Relaxed structures from a DFT study of W(CO)6 adsorbed on Si-terminated tetragonal WSi2(112)

They can include metastable forms and reference structures, such as a clean host or a free molecule. Learned potentials proposed many of the starting structures, and made any amorphous part.

A slab (C6O6Si80W33), relaxed in rev-vdW-DF2 with the first 64 atoms held:
125
Lattice="12.8777 0 0 -0.055 12.8776 0 0 0 27.5" pbc="T T F"
Si 3.079 3.092 6
Si 9.518 3.092 6
Si 6.285 6.311 6
Si 12.723 6.311 6
Si 3.051 9.531 6
Si 9.49 9.531 6
Si 6.257 12.75 6
Si 12.696 12.75 6
Si 5.51 2.3 6.67
Si 11.949 2.3 6.67
Si 2.277 5.519 6.67
Si 8.715 5.519 6.67
Si 5.482 8.739 6.67
Si 11.921 8.739 6.67
Si 2.249 11.958 6.67
Si 8.688 11.958 6.67
W 1.479 1.485 7.322
W 7.918 1.485 7.322
W 4.685 4.705 7.322
W 11.123 4.705 7.322
W 1.451 7.924 7.322
W 7.89 7.924 7.322
W 4.657 11.144 7.322
W 11.096 11.144 7.322
Si 3.887 0.671 7.973
Si 10.326 0.671 7.973
Si 0.654 3.89 7.973
Si 7.093 3.89 7.973
Si 3.86 7.109 7.973
Si 10.299 7.109 7.973
Si 0.626 10.329 7.973
Si 7.065 10.329 7.973
Si 3.085 3.098 8.643
Si 9.524 3.098 8.643
Si 6.29 6.317 8.643
Si 12.729 6.317 8.643
Si 3.057 9.537 8.643
Si 9.496 9.537 8.643
Si 6.263 12.756 8.643
Si 12.702 12.756 8.643
W 5.493 2.283 9.294
W 11.932 2.283 9.294
W 2.26 5.503 9.294
W 8.699 5.503 9.294
W 5.465 8.722 9.294
W 11.904 8.722 9.294
W 2.232 11.941 9.294
W 8.671 11.941 9.294
Si 1.462 1.469 9.946
Si 7.901 1.469 9.946
Si 4.668 4.688 9.946
Si 11.107 4.688 9.946
Si 1.435 7.907 9.946
Si 7.874 7.907 9.946
Si 4.64 11.127 9.946
Si 11.079 11.127 9.946
Si 3.893 0.676 10.616
Si 10.332 0.676 10.616
Si 0.66 3.896 10.616
Si 7.099 3.896 10.616
Si 3.866 7.115 10.616
Si 10.304 7.115 10.616
Si 0.632 10.335 10.616
Si 7.071 10.335 10.616
W 3.081 3.088 11.274
W 9.511 3.096 11.255
W 6.287 6.31 11.265
W 12.717 6.314 11.301
W 3.051 9.528 11.256
W 9.491 9.508 11.308
W 6.254 12.749 11.269
W 12.688 12.754 11.263
Si 5.502 2.287 11.878
Si 11.942 2.299 11.879
Si 2.273 5.507 11.884
Si 8.726 5.51 11.858
Si 5.486 8.727 11.877
Si 11.887 8.759 11.904
Si 8.7 11.946 11.893
Si 2.251 11.965 11.867
Si 1.492 7.905 12.635
Si 7.894 1.466 12.73
Si 4.661 4.667 12.739
Si 4.609 11.133 12.736
Si 1.439 1.468 12.752
Si 11.082 4.686 12.789
Si 7.875 7.917 12.75
Si 11.07 11.104 12.849
W 3.92 0.703 13.196
W 10.353 0.716 13.167
W 0.691 3.921 13.185
W 7.123 3.905 13.176
W 3.888 7.149 13.184
W 0.682 10.364 13.16
W 7.066 10.363 13.172
W 10.342 7.124 13.295
Si 6.202 6.311 13.838
Si 3.074 3.068 13.894
Si 9.488 3.093 13.856
Si 12.75 6.249 13.893
Si 2.991 9.533 13.876
Si 6.231 12.736 13.881
Si 12.647 12.753 13.876
Si 9.352 9.717 13.999
Si 5.562 2.362 14.394
Si 11.9 2.441 14.4
Si 2.445 5.465 14.398
Si 8.497 5.696 14.385
Si 12.442 8.55 14.416
Si 5.32 9.029 14.378
Si 2.161 12.134 14.365
Si 8.618 12.178 14.424
C 10.246 8.418 15.033
O 11.415 8.862 15.724
W 9.34 6.736 16.678
C 9.187 4.703 16.768
C 7.321 6.989 16.771
O 9.089 3.579 17.036
C 11.375 6.439 16.976
O 6.197 7.107 17.021
C 9.337 8.749 17.231
O 12.458 6.223 17.302
O 9.217 9.821 17.628
C 9.113 6.397 18.635
O 8.989 6.182 19.762

A slab (C6O6Si80W33), relaxed in rev-vdW-DF2 with the first 64 atoms held:
125
Lattice="12.8777 0 0 -0.055 12.8776 0 0 0 27.5" pbc="T T F"
Si 3.079 3.092 6
Si 9.518 3.092 6
Si 6.285 6.311 6
Si 12.723 6.311 6
Si 3.051 9.531 6
Si 9.49 9.531 6
Si 6.257 12.75 6
Si 12.696 12.75 6
Si 5.51 2.3 6.67
Si 11.949 2.3 6.67
Si 2.277 5.519 6.67
Si 8.715 5.519 6.67
Si 5.482 8.739 6.67
Si 11.921 8.739 6.67
Si 2.249 11.958 6.67
Si 8.688 11.958 6.67
W 1.479 1.485 7.322
W 7.918 1.485 7.322
W 4.685 4.705 7.322
W 11.123 4.705 7.322
W 1.451 7.924 7.322
W 7.89 7.924 7.322
W 4.657 11.144 7.322
W 11.096 11.144 7.322
Si 3.887 0.671 7.973
Si 10.326 0.671 7.973
Si 0.654 3.89 7.973
Si 7.093 3.89 7.973
Si 3.86 7.109 7.973
Si 10.299 7.109 7.973
Si 0.626 10.329 7.973
Si 7.065 10.329 7.973
Si 3.085 3.098 8.643
Si 9.524 3.098 8.643
Si 6.29 6.317 8.643
Si 12.729 6.317 8.643
Si 3.057 9.537 8.643
Si 9.496 9.537 8.643
Si 6.263 12.756 8.643
Si 12.702 12.756 8.643
W 5.493 2.283 9.294
W 11.932 2.283 9.294
W 2.26 5.503 9.294
W 8.699 5.503 9.294
W 5.465 8.722 9.294
W 11.904 8.722 9.294
W 2.232 11.941 9.294
W 8.671 11.941 9.294
Si 1.462 1.469 9.946
Si 7.901 1.469 9.946
Si 4.668 4.688 9.946
Si 11.107 4.688 9.946
Si 1.435 7.907 9.946
Si 7.874 7.907 9.946
Si 4.64 11.127 9.946
Si 11.079 11.127 9.946
Si 3.893 0.676 10.616
Si 10.332 0.676 10.616
Si 0.66 3.896 10.616
Si 7.099 3.896 10.616
Si 3.866 7.115 10.616
Si 10.304 7.115 10.616
Si 0.632 10.335 10.616
Si 7.071 10.335 10.616
W 3.078 3.085 11.28
W 9.513 3.086 11.267
W 6.282 6.31 11.259
W 12.722 6.306 11.265
W 3.045 9.533 11.262
W 9.491 9.529 11.264
W 6.259 12.748 11.283
W 12.692 12.748 11.263
Si 5.49 2.293 11.871
Si 11.945 2.291 11.868
Si 2.263 5.513 11.909
Si 8.719 5.524 11.874
Si 5.481 8.738 11.881
Si 11.917 8.746 11.871
Si 2.257 11.942 11.875
Si 8.697 11.946 11.876
Si 1.424 1.441 12.623
Si 4.7 4.715 12.623
Si 11.09 4.703 12.741
Si 7.897 1.455 12.753
Si 1.44 7.872 12.806
Si 7.864 7.914 12.769
Si 4.63 11.128 12.779
Si 11.075 11.111 12.813
W 3.924 0.725 13.205
W 10.356 0.706 13.184
W 0.695 3.916 13.195
W 7.128 3.918 13.161
W 3.9 7.127 13.181
W 10.325 7.136 13.174
W 0.664 10.356 13.174
W 7.091 10.353 13.179
Si 9.452 3.095 13.884
Si 6.247 6.296 13.872
Si 12.728 6.255 13.893
Si 3.013 9.518 13.876
Si 9.49 9.521 13.89
Si 6.235 12.75 13.911
Si 12.654 12.753 13.887
Si 2.714 2.777 14.176
Si 11.814 2.556 14.339
Si 5.513 2.491 14.424
Si 8.637 5.694 14.369
Si 12.107 8.651 14.353
Si 5.444 8.857 14.375
Si 2.166 12.144 14.365
Si 8.656 12.081 14.368
Si 2.689 5.302 14.548
C 3.523 3.727 15.541
O 4.854 3.379 15.754
O 1.876 8.07 16.701
C 2.15 6.95 16.814
C 0.695 4.455 17.133
O 12.448 4.188 17.156
W 2.654 5.022 17.254
C 4.594 5.7 17.399
O 5.657 6.133 17.497
C 3.117 3.164 18.054
O 3.357 2.136 18.505
C 2.277 5.616 19.148
O 2.077 5.94 20.237

A slab (C6O6Si80W33), relaxed in rev-vdW-DF2 with the first 64 atoms held:
125
Lattice="12.8777 0 0 -0.055 12.8776 0 0 0 27.5" pbc="T T F"
Si 3.079 3.092 6
Si 9.518 3.092 6
Si 6.285 6.311 6
Si 12.723 6.311 6
Si 3.051 9.531 6
Si 9.49 9.531 6
Si 6.257 12.75 6
Si 12.696 12.75 6
Si 5.51 2.3 6.67
Si 11.949 2.3 6.67
Si 2.277 5.519 6.67
Si 8.715 5.519 6.67
Si 5.482 8.739 6.67
Si 11.921 8.739 6.67
Si 2.249 11.958 6.67
Si 8.688 11.958 6.67
W 1.479 1.485 7.322
W 7.918 1.485 7.322
W 4.685 4.705 7.322
W 11.123 4.705 7.322
W 1.451 7.924 7.322
W 7.89 7.924 7.322
W 4.657 11.144 7.322
W 11.096 11.144 7.322
Si 3.887 0.671 7.973
Si 10.326 0.671 7.973
Si 0.654 3.89 7.973
Si 7.093 3.89 7.973
Si 3.86 7.109 7.973
Si 10.299 7.109 7.973
Si 0.626 10.329 7.973
Si 7.065 10.329 7.973
Si 3.085 3.098 8.643
Si 9.524 3.098 8.643
Si 6.29 6.317 8.643
Si 12.729 6.317 8.643
Si 3.057 9.537 8.643
Si 9.496 9.537 8.643
Si 6.263 12.756 8.643
Si 12.702 12.756 8.643
W 5.493 2.283 9.294
W 11.932 2.283 9.294
W 2.26 5.503 9.294
W 8.699 5.503 9.294
W 5.465 8.722 9.294
W 11.904 8.722 9.294
W 2.232 11.941 9.294
W 8.671 11.941 9.294
Si 1.462 1.469 9.946
Si 7.901 1.469 9.946
Si 4.668 4.688 9.946
Si 11.107 4.688 9.946
Si 1.435 7.907 9.946
Si 7.874 7.907 9.946
Si 4.64 11.127 9.946
Si 11.079 11.127 9.946
Si 3.893 0.676 10.616
Si 10.332 0.676 10.616
Si 0.66 3.896 10.616
Si 7.099 3.896 10.616
Si 3.866 7.115 10.616
Si 10.304 7.115 10.616
Si 0.632 10.335 10.616
Si 7.071 10.335 10.616
W 3.086 3.079 11.274
W 9.516 3.088 11.271
W 6.287 6.312 11.279
W 3.046 9.529 11.269
W 9.489 9.527 11.286
W 6.252 12.746 11.274
W 12.688 12.741 11.264
W 12.72 6.34 11.352
Si 5.505 2.286 11.879
Si 11.938 2.288 11.873
Si 2.271 5.512 11.886
Si 8.726 5.495 11.862
Si 5.473 8.727 11.887
Si 11.912 8.742 11.928
Si 2.253 11.948 11.88
Si 8.666 11.958 11.886
Si 11.07 11.177 12.612
Si 1.454 1.435 12.733
Si 7.895 1.468 12.739
Si 4.676 4.659 12.712
Si 7.856 7.92 12.74
Si 1.464 7.962 12.662
Si 4.615 11.128 12.739
Si 11.041 4.635 12.81
W 3.929 0.694 13.188
W 10.358 0.685 13.183
W 0.716 3.87 13.166
W 7.118 3.908 13.176
W 3.874 7.141 13.18
W 0.638 10.378 13.176
W 7.099 10.365 13.184
W 10.329 7.137 13.31
Si 3.093 3.024 13.896
Si 9.482 3.078 13.917
Si 12.697 6.032 13.881
Si 6.184 6.319 13.885
Si 2.963 9.529 13.893
Si 9.415 9.532 13.893
Si 6.236 12.747 13.892
Si 12.658 12.731 13.881
Si 5.612 2.318 14.4
Si 11.991 2.334 14.379
Si 2.57 5.343 14.373
Si 8.465 5.771 14.372
Si 5.311 9.033 14.394
Si 8.619 12.132 14.409
Si 2.17 12.154 14.395
Si 11.709 9.348 14.565
C 11.522 7.538 15.088
O 12.768 6.902 15.33
W 9.79 6.773 16.6
C 8.135 5.559 16.707
C 8.57 8.431 16.689
C 10.963 5.098 16.803
O 7.87 9.306 16.962
O 11.587 4.168 17.069
O 7.237 4.921 17.089
C 11.28 7.939 17.41
O 12.077 8.549 17.975
C 9.409 6.577 18.556
O 9.184 6.45 19.68

A slab (C6O6Si80W33), relaxed in rev-vdW-DF2 with the first 64 atoms held:
125
Lattice="12.8777 0 0 -0.055 12.8776 0 0 0 27.5" pbc="T T F"
Si 3.079 3.092 6
Si 9.518 3.092 6
Si 6.285 6.311 6
Si 12.723 6.311 6
Si 3.051 9.531 6
Si 9.49 9.531 6
Si 6.257 12.75 6
Si 12.696 12.75 6
Si 5.51 2.3 6.67
Si 11.949 2.3 6.67
Si 2.277 5.519 6.67
Si 8.715 5.519 6.67
Si 5.482 8.739 6.67
Si 11.921 8.739 6.67
Si 2.249 11.958 6.67
Si 8.688 11.958 6.67
W 1.479 1.485 7.322
W 7.918 1.485 7.322
W 4.685 4.705 7.322
W 11.123 4.705 7.322
W 1.451 7.924 7.322
W 7.89 7.924 7.322
W 4.657 11.144 7.322
W 11.096 11.144 7.322
Si 3.887 0.671 7.973
Si 10.326 0.671 7.973
Si 0.654 3.89 7.973
Si 7.093 3.89 7.973
Si 3.86 7.109 7.973
Si 10.299 7.109 7.973
Si 0.626 10.329 7.973
Si 7.065 10.329 7.973
Si 3.085 3.098 8.643
Si 9.524 3.098 8.643
Si 6.29 6.317 8.643
Si 12.729 6.317 8.643
Si 3.057 9.537 8.643
Si 9.496 9.537 8.643
Si 6.263 12.756 8.643
Si 12.702 12.756 8.643
W 5.493 2.283 9.294
W 11.932 2.283 9.294
W 2.26 5.503 9.294
W 8.699 5.503 9.294
W 5.465 8.722 9.294
W 11.904 8.722 9.294
W 2.232 11.941 9.294
W 8.671 11.941 9.294
Si 1.462 1.469 9.946
Si 7.901 1.469 9.946
Si 4.668 4.688 9.946
Si 11.107 4.688 9.946
Si 1.435 7.907 9.946
Si 7.874 7.907 9.946
Si 4.64 11.127 9.946
Si 11.079 11.127 9.946
Si 3.893 0.676 10.616
Si 10.332 0.676 10.616
Si 0.66 3.896 10.616
Si 7.099 3.896 10.616
Si 3.866 7.115 10.616
Si 10.304 7.115 10.616
Si 0.632 10.335 10.616
Si 7.071 10.335 10.616
W 3.077 3.09 11.266
W 9.516 3.09 11.264
W 6.282 6.311 11.264
W 12.721 6.31 11.265
W 3.049 9.53 11.265
W 9.488 9.529 11.263
W 6.255 12.749 11.265
W 12.694 12.749 11.266
Si 5.509 2.295 11.88
Si 11.948 2.295 11.878
Si 2.276 5.514 11.88
Si 8.715 5.513 11.88
Si 5.48 8.735 11.883
Si 11.92 8.733 11.882
Si 2.249 11.952 11.88
Si 8.686 11.953 11.881
Si 1.449 1.47 12.765
Si 7.888 1.468 12.764
Si 4.654 4.688 12.768
Si 11.092 4.689 12.766
Si 1.42 7.908 12.765
Si 7.862 7.911 12.76
Si 4.627 11.127 12.766
Si 11.067 11.128 12.76
W 3.922 0.701 13.181
W 10.36 0.7 13.181
W 0.689 3.92 13.181
W 7.128 3.921 13.179
W 3.894 7.141 13.179
W 10.333 7.14 13.179
W 0.66 10.358 13.181
W 7.099 10.358 13.18
Si 3.047 3.1 13.883
Si 9.48 3.1 13.879
Si 6.247 6.322 13.874
Si 12.688 6.319 13.882
Si 3.017 9.539 13.88
Si 9.456 9.539 13.878
Si 6.225 12.758 13.881
Si 12.66 12.758 13.882
Si 5.445 2.479 14.386
Si 11.871 2.49 14.381
Si 2.208 5.702 14.387
Si 8.631 5.714 14.385
Si 5.41 8.921 14.397
Si 11.845 8.924 14.39
Si 2.174 12.146 14.386
Si 8.625 12.13 14.389
O 5.279 5.13 16.946
O 8.599 8.496 16.957
O 9.779 3.881 17.318
C 6.203 5.433 17.564
C 8.309 7.553 17.552
C 9.059 4.648 17.788
W 7.797 5.959 18.752
C 6.555 7.219 19.795
C 7.289 4.444 20.041
C 9.348 6.471 19.998
O 5.861 7.919 20.39
O 10.212 6.756 20.703
O 7.004 3.604 20.774
